Relaxed structures from a DFT study of As substituting for Si at the Σ5 (210)[001] symmetric tilt grain boundary in fluorite NiSi2

They can include metastable forms and reference structures, such as a clean host or a free molecule. Learned potentials proposed many of the starting structures, and made any amorphous part.

A periodic cell (1 As, 84 Ni and 167 Si atoms), relaxed in r2SCAN with the first 42 atoms held:
252
Lattice="10.7722 0 0 5.3861 12.0437 0 0 0 25.7388" pbc="T T T"
Si 12.147 4.046 0.102
Si 4.014 4.057 0.12
Ni 2.696 5.966 0.09
Si 9.455 10.068 0.102
Si 12.093 10.079 0.12
Ni 10.775 11.988 0.09
Si 9.263 4.115 0.163
Si 6.57 10.136 0.163
Si 6.797 3.93 0.279
Si 14.876 9.952 0.279
Ni 10.621 0.058 0.409
Ni 7.928 6.08 0.409
Si 1.195 1.73 1.262
Si 4.316 1.717 1.298
Si 9.155 1.817 1.287
Si 12.395 7.739 1.298
Si 6.462 7.84 1.287
Si 9.274 7.751 1.262
Ni 6.696 1.787 1.36
Ni 4.003 7.809 1.36
Ni 10.716 3.628 1.915
Ni 8.023 9.65 1.915
Ni 5.268 3.761 1.99
Ni 13.347 9.783 1.99
Si 3.988 5.501 23.761
Si 6.817 5.533 23.784
Si 9.336 5.643 23.813
Si 12.13 5.596 23.805
Si 12.068 11.523 23.761
Si 9.437 11.618 23.805
Si 14.896 11.555 23.784
Si 6.643 11.665 23.813
Ni 5.478 3.757 24.126
Ni 10.667 3.772 24.136
Ni 7.974 9.794 24.136
Ni 13.557 9.779 24.126
Si 9.615 1.795 24.716
Si 6.922 7.817 24.716
Si 6.573 1.77 24.83
Si 3.88 7.792 24.83
Si 2.765 2.062 25.245
Si 10.844 8.084 25.245
Si 12.138 5.443 2.301
Si 3.982 5.64 2.285
Si 9.446 11.464 2.305
Si 12.062 11.662 2.288
Si 6.72 5.472 2.421
Si 9.371 5.471 2.356
Si 6.678 11.493 2.355
Si 14.799 11.494 2.42
Ni 2.701 1.205 3.012
Ni 10.78 7.229 3.01
Ni 8.15 1.214 3.218
Ni 5.456 7.238 3.215
Si 6.715 2.99 3.593
Si 12.112 3.003 3.642
Si 9.421 9.03 3.639
Si 14.793 9.013 3.595
Si 4.01 3.023 3.689
Si 9.451 3.012 3.732
Si 6.755 9.038 3.727
Si 12.087 9.049 3.689
Ni 2.654 4.861 4.134
Ni 10.735 10.886 4.143
Ni 8.101 4.837 4.195
Ni 5.407 10.86 4.192
Si 1.385 0.58 4.832
Si 4.023 0.602 4.829
Si 9.463 6.605 4.829
Si 12.104 6.624 4.824
Si 6.73 0.574 4.872
Si 9.459 0.571 4.9
Si 4.027 6.598 4.863
Si 6.769 6.597 4.892
Ni 5.381 2.375 5.48
Ni 10.834 2.37 5.493
Ni 8.141 8.402 5.483
Ni 13.454 8.4 5.481
Si 4.025 4.208 5.971
Si 6.743 4.178 5.989
Si 9.454 4.19 5.998
Si 12.149 4.213 5.988
Si 6.758 10.218 5.999
Si 9.454 10.239 5.995
Si 12.104 10.232 5.986
Si 14.819 10.204 5.987
Ni 5.375 5.96 6.65
Ni 10.797 5.984 6.63
Ni 8.1 12.006 6.64
Ni 13.465 11.977 6.67
Si 9.448 1.721 7.247
Si 6.741 7.751 7.222
Si 9.46 7.774 7.242
Si 1.374 1.745 7.262
Si 6.736 1.741 7.274
Si 4.068 1.754 7.282
Si 4.042 7.771 7.271
Si 12.138 7.785 7.285
Ni 8.115 3.552 7.748
Ni 5.411 9.59 7.742
Ni 2.714 3.583 7.751
Ni 10.784 9.611 7.77
Si 6.722 5.295 8.418
Si 9.465 5.34 8.413
Si 12.143 5.366 8.418
Si 6.761 11.375 8.428
Si 9.434 11.39 8.438
Si 4.069 5.341 8.481
Si 14.812 11.336 8.464
Si 12.158 11.355 8.498
Ni 10.784 1.084 9.035
Ni 8.095 7.115 8.976
Ni 5.409 1.099 9.079
Ni 13.481 7.142 9.071
Si 1.359 2.94 9.546
Si 9.47 2.92 9.544
Si 6.766 8.962 9.517
Si 4.027 2.94 9.619
Si 6.777 2.919 9.629
Si 4.09 8.952 9.637
Si 9.413 8.981 9.553
Si 12.125 8.995 9.636
Ni 5.383 4.658 10.238
Ni 10.833 4.725 10.223
Ni 8.094 10.776 10.247
Ni 13.512 10.734 10.269
Si 9.453 6.507 10.789
Si 6.735 0.431 10.938
Si 9.515 0.386 10.949
Si 1.264 0.48 10.925
Si 4.104 0.508 10.899
Si 4.002 6.426 10.936
Si 12.185 6.539 10.895
As 6.907 6.308 11.018
Ni 2.612 2.249 11.262
Ni 8.194 2.268 11.275
Ni 5.506 8.262 11.261
Ni 10.691 8.29 11.257
Si 9.239 4.278 11.842
Si 6.562 10.22 11.849
Si 12.304 4.247 11.961
Si 9.581 10.258 11.97
Si 5.273 3.923 12.376
Si 13.397 9.965 12.373
Ni 5.391 0.04 12.969
Si 4.06 1.935 13.004
Si 9.605 1.917 13.036
Si 6.699 1.976 12.974
Ni 13.459 6.085 12.993
Si 4.034 7.993 12.972
Si 12.14 7.984 13
Si 1.276 2.086 13.145
Si 6.885 7.998 13.092
Si 9.396 8.096 13.166
Ni 5.552 11.955 13.244
Ni 8.209 6.024 13.488
Si 6.856 4.295 14.142
Si 14.95 10.319 14.139
Si 9.678 4.226 14.162
Ni 12.151 4.232 14.23
Si 3.753 4.294 14.178
Si 6.997 10.239 14.178
Ni 9.457 10.243 14.238
Si 11.854 10.324 14.173
Ni 8.138 2.4 14.779
Ni 5.419 8.437 14.822
Ni 2.799 2.249 14.862
Ni 10.909 8.296 14.882
Si 4.094 0.373 15.166
Si 6.71 0.583 15.173
Si 9.482 0.554 15.22
Si 12.175 6.402 15.168
Si 4.015 6.603 15.179
Si 1.35 0.544 15.295
Si 6.76 6.589 15.284
Si 9.463 6.593 15.359
Ni 5.36 4.81 15.894
Ni 13.456 10.852 15.891
Ni 10.711 4.799 16.101
Ni 8.007 10.828 16.104
Si 1.365 3.022 16.476
Si 6.737 3.018 16.511
Si 9.44 9.05 16.476
Si 14.805 9.049 16.536
Si 4.057 2.99 16.566
Si 9.399 3.007 16.604
Si 6.709 9.028 16.625
Si 12.161 9.027 16.578
Ni 5.422 1.16 17.011
Ni 13.502 7.177 17.023
Ni 10.746 1.179 17.068
Ni 8.057 7.21 17.109
Si 4.048 5.411 17.712
Si 6.694 5.434 17.708
Si 12.132 11.444 17.706
Si 14.774 11.459 17.712
Si 9.39 5.442 17.779
Si 12.129 5.44 17.755
Si 6.694 11.467 17.783
Si 9.433 11.467 17.752
Ni 2.701 3.635 18.365
Ni 8.016 3.641 18.369
Ni 5.322 9.666 18.384
Ni 10.783 9.664 18.361
Si 1.334 1.835 18.868
Si 4.055 1.805 18.858
Si 6.702 1.799 18.869
Si 9.397 1.821 18.877
Si 4.012 7.819 18.877
Si 6.703 7.848 18.899
Si 12.131 7.827 18.862
Si 9.421 7.864 18.886
Ni 8.056 0.031 19.514
Ni 2.695 0.06 19.546
Ni 5.366 6.05 19.513
Ni 10.774 6.079 19.546
Si 6.703 4.265 20.141
Si 9.408 4.288 20.119
Si 6.719 10.312 20.125
Si 14.777 10.29 20.146
Si 4.019 4.251 20.165
Si 12.116 4.268 20.151
Si 9.424 10.293 20.152
Si 12.099 10.276 20.166
Ni 5.372 2.42 20.644
Ni 10.741 2.452 20.626
Ni 13.449 8.441 20.646
Ni 8.053 8.479 20.641
Si 6.725 0.644 21.312
Si 1.346 0.703 21.337
Si 9.399 0.662 21.3
Si 4.031 6.664 21.312
Si 6.709 6.684 21.301
Si 9.426 6.723 21.338
Si 4.005 0.677 21.372
Si 12.085 6.696 21.373
Ni 8.072 4.926 21.902
Ni 5.378 10.95 21.904
Ni 2.676 4.901 21.952
Ni 10.756 10.926 21.952
Si 6.743 3.057 22.427
Si 9.395 3.098 22.412
Si 6.7 9.123 22.417
Si 14.822 9.079 22.428
Si 4.041 3.05 22.511
Si 12.077 3.086 22.508
Si 9.386 9.11 22.514
Si 12.119 9.073 22.513
Ni 2.653 1.31 23.137
Ni 8.069 1.269 23.112
Ni 5.376 7.29 23.111
Ni 10.733 7.332 23.137

A periodic cell (1 As, 84 Ni and 167 Si atoms), relaxed in r2SCAN with the first 42 atoms held:
252
Lattice="10.7722 0 0 5.3861 12.0437 0 0 0 25.7388" pbc="T T T"
Si 12.147 4.046 0.102
Si 4.014 4.057 0.12
Ni 2.696 5.966 0.09
Si 9.455 10.068 0.102
Si 12.093 10.079 0.12
Ni 10.775 11.988 0.09
Si 9.263 4.115 0.163
Si 6.57 10.136 0.163
Si 6.797 3.93 0.279
Si 14.876 9.952 0.279
Ni 10.621 0.058 0.409
Ni 7.928 6.08 0.409
Si 1.195 1.73 1.262
Si 4.316 1.717 1.298
Si 9.155 1.817 1.287
Si 12.395 7.739 1.298
Si 6.462 7.84 1.287
Si 9.274 7.751 1.262
Ni 6.696 1.787 1.36
Ni 4.003 7.809 1.36
Ni 10.716 3.628 1.915
Ni 8.023 9.65 1.915
Ni 5.268 3.761 1.99
Ni 13.347 9.783 1.99
Si 3.988 5.501 23.761
Si 6.817 5.533 23.784
Si 9.336 5.643 23.813
Si 12.13 5.596 23.805
Si 12.068 11.523 23.761
Si 9.437 11.618 23.805
Si 14.896 11.555 23.784
Si 6.643 11.665 23.813
Ni 5.478 3.757 24.126
Ni 10.667 3.772 24.136
Ni 7.974 9.794 24.136
Ni 13.557 9.779 24.126
Si 9.615 1.795 24.716
Si 6.922 7.817 24.716
Si 6.573 1.77 24.83
Si 3.88 7.792 24.83
Si 2.765 2.062 25.245
Si 10.844 8.084 25.245
Si 12.138 5.444 2.304
Si 3.982 5.641 2.288
Si 9.443 11.466 2.304
Si 12.062 11.662 2.287
Si 6.718 5.474 2.422
Si 9.371 5.471 2.358
Si 6.677 11.493 2.356
Si 14.799 11.494 2.421
Ni 2.697 1.208 3.013
Ni 10.778 7.229 3.009
Ni 8.15 1.214 3.217
Ni 5.456 7.239 3.22
Si 6.715 2.991 3.594
Si 12.111 3.01 3.645
Si 9.418 9.028 3.643
Si 14.792 9.015 3.597
Si 4.006 3.026 3.689
Si 9.446 3.017 3.731
Si 6.756 9.039 3.733
Si 12.087 9.047 3.689
Ni 2.656 4.868 4.14
Ni 10.733 10.884 4.134
Ni 8.099 4.84 4.196
Ni 5.406 10.861 4.196
Si 1.382 0.582 4.83
Si 4.025 0.603 4.826
Si 9.458 6.61 4.829
Si 12.1 6.629 4.825
Si 6.724 0.574 4.867
Si 9.458 0.575 4.9
Si 4.03 6.604 4.874
Si 6.768 6.6 4.9
Ni 5.377 2.376 5.476
Ni 10.824 2.383 5.492
Ni 8.138 8.402 5.495
Ni 13.452 8.404 5.484
Si 4.034 4.218 5.972
Si 6.732 4.186 5.987
Si 9.446 4.202 6.007
Si 12.145 4.227 5.997
Si 6.756 10.219 6.006
Si 9.459 10.238 5.994
Si 12.098 10.238 5.979
Si 14.819 10.206 5.993
Ni 10.783 6 6.627
Ni 8.109 11.998 6.633
Ni 5.383 5.968 6.666
Ni 13.458 11.98 6.662
Si 1.378 1.724 7.223
Si 9.43 1.733 7.242
Si 6.748 7.756 7.243
Si 6.732 1.747 7.27
Si 4.065 1.762 7.289
Si 4.04 7.775 7.277
Si 9.452 7.782 7.265
Si 12.14 7.797 7.292
Ni 2.741 3.612 7.736
Ni 8.085 3.575 7.746
Ni 5.41 9.587 7.753
Ni 10.788 9.624 7.773
Si 9.449 5.363 8.427
Si 12.127 5.431 8.418
Si 6.759 11.377 8.428
Si 9.432 11.399 8.442
Si 6.729 5.332 8.463
Si 4.08 5.352 8.506
Si 14.792 11.322 8.459
Si 12.158 11.364 8.5
Ni 10.732 1.044 9.018
Ni 8.088 7.128 9.027
Ni 5.416 1.108 9.081
Ni 13.494 7.157 9.092
Si 9.389 2.92 9.541
As 1.324 2.957 9.545
Si 6.76 8.948 9.54
Si 6.769 2.937 9.64
Si 4.089 8.966 9.646
Si 9.42 8.987 9.557
Si 12.112 8.995 9.646
Si 4.099 2.972 9.655
Ni 8.09 10.772 10.244
Ni 5.442 4.727 10.277
Ni 10.752 4.809 10.266
Ni 13.497 10.73 10.275
Si 6.718 0.417 10.949
Si 9.499 0.383 10.946
Si 4.098 0.511 10.898
Si 6.832 6.409 10.944
Si 9.328 6.522 10.93
Si 12.18 6.55 10.906
Si 1.243 0.454 10.973
Si 4.033 6.448 10.951
Ni 8.167 2.246 11.288
Ni 2.631 2.253 11.293
Ni 5.497 8.268 11.273
Ni 10.677 8.288 11.264
Si 9.234 4.223 11.861
Si 6.56 10.225 11.861
Si 12.275 4.297 12.027
Si 9.577 10.272 11.97
Si 5.317 3.963 12.384
Si 13.389 9.979 12.381
Ni 5.384 0.049 12.976
Si 9.595 1.904 13.036
Si 4.077 1.96 13.004
Si 6.695 1.975 12.987
Ni 13.48 6.097 13.025
Si 6.896 7.925 13.045
Si 4.022 8.006 12.979
Si 12.144 7.988 12.998
Si 1.275 2.1 13.152
Si 9.365 8.106 13.156
Ni 8.235 5.965 13.294
Ni 5.546 11.969 13.288
Si 6.89 4.29 14.139
Si 14.961 10.309 14.138
Si 9.709 4.203 14.166
Si 3.772 4.298 14.18
Si 7.012 10.217 14.168
Ni 9.463 10.252 14.237
Si 11.846 10.324 14.176
Ni 12.165 4.239 14.273
Ni 8.142 2.391 14.79
Ni 5.448 8.416 14.796
Ni 2.812 2.256 14.862
Ni 10.89 8.282 14.867
Si 4.097 0.377 15.166
Si 9.486 0.546 15.231
Si 6.718 0.575 15.184
Si 12.174 6.41 15.185
Si 4.026 6.599 15.185
Si 6.787 6.567 15.238
Si 1.363 0.544 15.297
Si 9.442 6.567 15.304
Ni 5.384 4.809 15.892
Ni 13.463 10.831 15.889
Ni 10.699 4.804 16.109
Ni 8.012 10.823 16.1
Si 1.367 3.025 16.477
Si 6.745 3.01 16.522
Si 4.05 9.033 16.523
Si 9.446 9.046 16.474
Si 4.073 2.99 16.566
Si 9.403 3.001 16.613
Si 6.712 9.025 16.615
Si 12.154 9.011 16.567
Ni 5.427 1.153 17.016
Ni 13.509 7.176 17.025
Ni 10.754 1.176 17.072
Ni 8.059 7.201 17.075
Si 4.059 5.411 17.706
Si 6.7 5.43 17.711
Si 12.138 11.434 17.704
Si 14.779 11.453 17.71
Si 9.388 5.442 17.784
Si 12.13 5.44 17.755
Si 6.7 11.463 17.779
Si 9.437 11.461 17.75
Ni 2.708 3.635 18.359
Ni 8.02 3.636 18.378
Ni 5.328 9.661 18.377
Ni 10.787 9.657 18.358
Si 1.341 1.833 18.869
Si 4.059 1.802 18.859
Si 6.705 1.795 18.874
Si 9.404 1.817 18.881
Si 4.015 7.818 18.877
Si 6.709 7.84 18.883
Si 12.137 7.824 18.863
Si 9.42 7.856 18.87
Ni 8.06 0.027 19.513
Ni 2.698 0.056 19.544
Ni 5.369 6.048 19.514
Ni 10.776 6.079 19.547
Si 6.704 4.263 20.143
Si 9.413 4.287 20.122
Si 12.12 4.268 20.149
Si 6.721 10.31 20.121
Si 9.427 10.29 20.148
Si 14.783 10.286 20.142
Si 4.022 4.251 20.164
Si 12.102 10.273 20.164
Ni 5.373 2.418 20.646
Ni 10.748 2.451 20.629
Ni 13.453 8.441 20.647
Ni 8.055 8.473 20.629
Si 6.727 0.642 21.311
Si 1.35 0.699 21.336
Si 9.402 0.661 21.3
Si 4.034 6.664 21.311
Si 6.71 6.682 21.301
Si 9.428 6.722 21.337
Si 4.007 0.674 21.372
Si 12.086 6.697 21.373
Ni 8.074 4.925 21.904
Ni 5.38 10.948 21.902
Ni 2.678 4.902 21.951
Ni 10.757 10.924 21.951
Si 6.744 3.056 22.428
Si 9.397 3.097 22.411
Si 6.703 9.119 22.412
Si 14.824 9.079 22.428
Si 4.041 3.05 22.512
Si 12.079 3.086 22.51
Si 9.386 9.108 22.51
Si 12.12 9.071 22.512
Ni 2.654 1.31 23.137
Ni 8.071 1.268 23.111
Ni 5.378 7.29 23.111
Ni 10.733 7.332 23.137

A periodic cell (84 Ni and 168 Si atoms), relaxed in r2SCAN with the first 42 atoms held:
252
Lattice="10.7722 0 0 5.3861 12.0437 0 0 0 25.7388" pbc="T T T"
Si 12.147 4.046 0.102
Si 4.014 4.057 0.12
Ni 2.696 5.966 0.09
Si 9.455 10.068 0.102
Si 12.093 10.079 0.12
Ni 10.775 11.988 0.09
Si 9.263 4.115 0.163
Si 6.57 10.136 0.163
Si 6.797 3.93 0.279
Si 14.876 9.952 0.279
Ni 10.621 0.058 0.409
Ni 7.928 6.08 0.409
Si 1.195 1.73 1.262
Si 4.316 1.717 1.298
Si 9.155 1.817 1.287
Si 12.395 7.739 1.298
Si 6.462 7.84 1.287
Si 9.274 7.751 1.262
Ni 6.696 1.787 1.36
Ni 4.003 7.809 1.36
Ni 10.716 3.628 1.915
Ni 8.023 9.65 1.915
Ni 5.268 3.761 1.99
Ni 13.347 9.783 1.99
Si 3.988 5.501 23.761
Si 6.817 5.533 23.784
Si 9.336 5.643 23.813
Si 12.13 5.596 23.805
Si 12.068 11.523 23.761
Si 9.437 11.618 23.805
Si 14.896 11.555 23.784
Si 6.643 11.665 23.813
Ni 5.478 3.757 24.126
Ni 10.667 3.772 24.136
Ni 7.974 9.794 24.136
Ni 13.557 9.779 24.126
Si 9.615 1.795 24.716
Si 6.922 7.817 24.716
Si 6.573 1.77 24.83
Si 3.88 7.792 24.83
Si 2.765 2.062 25.245
Si 10.844 8.084 25.245
Si 12.138 5.444 2.306
Si 3.982 5.641 2.29
Si 9.444 11.466 2.306
Si 12.061 11.663 2.29
Si 6.719 5.473 2.424
Si 9.37 5.472 2.359
Si 6.677 11.494 2.358
Si 14.798 11.495 2.423
Ni 2.698 1.209 3.014
Ni 10.777 7.231 3.014
Ni 8.149 1.218 3.221
Ni 5.456 7.239 3.221
Si 6.713 2.993 3.598
Si 12.11 3.008 3.647
Si 9.418 9.03 3.646
Si 14.792 9.015 3.598
Si 4.007 3.029 3.691
Si 9.45 3.017 3.735
Si 6.756 9.039 3.735
Si 12.086 9.051 3.691
Ni 2.653 4.867 4.143
Ni 10.732 10.889 4.143
Ni 8.099 4.84 4.198
Ni 5.406 10.862 4.198
Si 1.381 0.587 4.835
Si 4.02 0.607 4.832
Si 9.46 6.608 4.835
Si 12.099 6.629 4.832
Si 6.724 0.58 4.875
Si 9.459 0.577 4.903
Si 4.031 6.601 4.875
Si 6.766 6.599 4.903
Ni 5.373 2.382 5.485
Ni 10.831 2.38 5.501
Ni 8.138 8.402 5.5
Ni 13.452 8.404 5.485
Si 4.021 4.216 5.986
Si 6.739 4.184 5.996
Si 9.448 4.199 6.009
Si 12.145 4.222 6
Si 6.755 10.222 6.008
Si 9.452 10.244 5.999
Si 12.101 10.238 5.986
Si 14.818 10.206 5.995
Ni 10.789 5.991 6.64
Ni 8.097 12.013 6.64
Ni 5.382 5.963 6.671
Ni 13.462 11.985 6.671
Si 9.439 1.731 7.248
Si 6.746 7.753 7.247
Si 1.373 1.754 7.27
Si 4.057 1.767 7.291
Si 6.731 1.75 7.277
Si 4.038 7.772 7.276
Si 9.453 7.776 7.268
Si 12.136 7.789 7.29
Ni 2.705 3.599 7.773
Ni 8.103 3.567 7.758
Ni 5.41 9.588 7.756
Ni 10.784 9.621 7.772
Si 9.448 5.358 8.428
Si 12.122 5.376 8.439
Si 6.755 11.38 8.428
Si 9.429 11.398 8.44
Si 4.072 5.344 8.499
Si 6.729 5.319 8.465
Si 14.808 11.341 8.465
Si 12.151 11.366 8.498
Ni 10.778 1.093 9.034
Ni 8.085 7.116 9.03
Ni 5.4 1.115 9.081
Ni 13.479 7.137 9.08
Si 9.453 2.921 9.542
Si 6.759 8.943 9.54
Si 6.772 2.931 9.64
Si 1.335 2.963 9.557
Si 4.036 2.968 9.64
Si 4.077 8.953 9.638
Si 9.413 8.985 9.556
Si 12.115 8.99 9.639
Ni 10.779 4.751 10.241
Ni 8.085 10.773 10.24
Ni 5.423 4.708 10.265
Ni 13.502 10.73 10.264
Si 6.722 0.422 10.935
Si 9.513 0.375 10.943
Si 1.263 0.486 10.917
Si 4.087 0.518 10.893
Si 4.027 6.443 10.936
Si 6.819 6.399 10.941
Si 9.34 6.508 10.914
Si 12.167 6.54 10.893
Ni 8.185 2.244 11.269
Ni 2.6 2.263 11.258
Ni 5.489 8.266 11.266
Ni 10.678 8.284 11.257
Si 9.234 4.222 11.847
Si 6.541 10.24 11.846
Si 12.274 4.25 11.961
Si 9.578 10.271 11.961
Si 5.31 3.955 12.374
Si 13.387 9.977 12.373
Ni 5.383 0.052 12.96
Si 9.593 1.903 13.032
Si 4.066 1.96 12.991
Si 6.702 1.974 12.97
Ni 13.462 6.078 12.964
Si 6.893 7.928 13.031
Si 4.01 7.997 12.97
Si 12.142 7.983 12.99
Si 1.28 2.087 13.147
Si 9.362 8.11 13.149
Ni 8.229 5.965 13.271
Ni 5.541 11.975 13.261
Si 6.884 4.292 14.127
Si 14.962 10.312 14.126
Si 9.701 4.202 14.152
Ni 12.156 4.232 14.228
Si 3.762 4.301 14.166
Si 7.011 10.22 14.152
Ni 9.462 10.253 14.228
Si 11.841 10.323 14.167
Ni 8.138 2.394 14.782
Ni 5.443 8.415 14.784
Ni 2.809 2.256 14.858
Ni 10.889 8.279 14.859
Si 4.096 0.378 15.159
Si 9.482 0.546 15.224
Si 6.715 0.576 15.174
Si 12.176 6.401 15.159
Si 4.022 6.597 15.174
Si 6.787 6.569 15.227
Si 1.359 0.542 15.288
Si 9.439 6.565 15.291
Ni 5.381 4.809 15.88
Ni 13.46 10.833 15.881
Ni 10.702 4.8 16.089
Ni 8.009 10.821 16.09
Si 1.366 3.024 16.467
Si 6.742 3.011 16.513
Si 4.048 9.034 16.514
Si 9.445 9.046 16.468
Si 4.071 2.99 16.559
Si 9.402 3.001 16.604
Si 6.709 9.022 16.605
Si 12.151 9.012 16.56
Ni 5.426 1.152 17.01
Ni 13.505 7.174 17.011
Ni 10.752 1.176 17.065
Ni 8.058 7.197 17.067
Si 4.058 5.411 17.699
Si 6.697 5.43 17.704
Si 12.127 5.439 17.743
Si 12.137 11.434 17.699
Si 9.434 11.461 17.743
Si 14.776 11.453 17.704
Si 9.392 5.44 17.772
Si 6.699 11.462 17.772
Ni 2.706 3.636 18.353
Ni 8.019 3.637 18.37
Ni 5.326 9.659 18.37
Ni 10.785 9.658 18.353
Si 1.339 1.833 18.863
Si 4.057 1.802 18.853
Si 6.705 1.795 18.868
Si 9.403 1.817 18.876
Si 4.012 7.817 18.868
Si 6.709 7.839 18.877
Si 12.137 7.823 18.853
Si 9.418 7.855 18.864
Ni 8.06 0.027 19.509
Ni 2.697 0.056 19.539
Ni 5.367 6.048 19.509
Ni 10.776 6.077 19.539
Si 6.704 4.263 20.138
Si 9.411 4.287 20.116
Si 12.12 4.268 20.145
Si 6.719 10.309 20.116
Si 9.427 10.29 20.145
Si 14.783 10.285 20.138
Si 4.02 4.251 20.16
Si 12.1 10.273 20.16
Ni 5.372 2.418 20.641
Ni 10.747 2.451 20.624
Ni 13.451 8.44 20.641
Ni 8.054 8.473 20.625
Si 6.727 0.642 21.308
Si 1.35 0.699 21.333
Si 9.401 0.66 21.297
Si 4.034 6.663 21.308
Si 6.708 6.682 21.297
Si 9.429 6.721 21.333
Si 4.005 0.674 21.368
Si 12.085 6.696 21.368
Ni 2.677 4.902 21.949
Ni 8.073 4.925 21.9
Ni 5.38 10.947 21.9
Ni 10.756 10.924 21.949
Si 6.743 3.057 22.425
Si 9.397 3.097 22.409
Si 6.704 9.119 22.41
Si 14.823 9.078 22.425
Si 4.041 3.05 22.509
Si 12.078 3.086 22.507
Si 9.385 9.108 22.507
Si 12.12 9.071 22.509
Ni 2.654 1.309 23.135
Ni 8.07 1.268 23.11
Ni 5.377 7.29 23.11
Ni 10.733 7.331 23.135
